Relaxed crystal structures

BeGeSbP (Cc), relaxed in r2SCAN:
{"group": "Cc", "cell": {"a": 7.829, "b": 7.825, "c": 6.744, "beta": 125.37}, "sites": [["Be", "4a", 0, 0.1491, 0], ["Ge", "4a", 0.0421, 0.3922, 0.5], ["Sb", "4a", 0.1322, 0.1103, 0.7514], ["P", "4a", 0.1595, 0.3617, 0.249]]}

BeSiBiP (Cc), relaxed in r2SCAN:
{"group": "Cc", "cell": {"a": 7.875, "b": 7.882, "c": 6.717, "beta": 125.36}, "sites": [["Be", "4a", 0, 0.1582, 0], ["Si", "4a", 0.0543, 0.397, 0.4995], ["Bi", "4a", 0.1418, 0.112, 0.7507], ["P", "4a", 0.1624, 0.3686, 0.2493]]}

BeSiSbP (Cc), relaxed in r2SCAN:
{"group": "Cc", "cell": {"a": 7.735, "b": 7.736, "c": 6.621, "beta": 125.19}, "sites": [["Be", "4a", 0, 0.1486, 0], ["Si", "4a", 0.0424, 0.3936, 0.4994], ["Sb", "4a", 0.1376, 0.115, 0.7505], ["P", "4a", 0.155, 0.3678, 0.249]]}
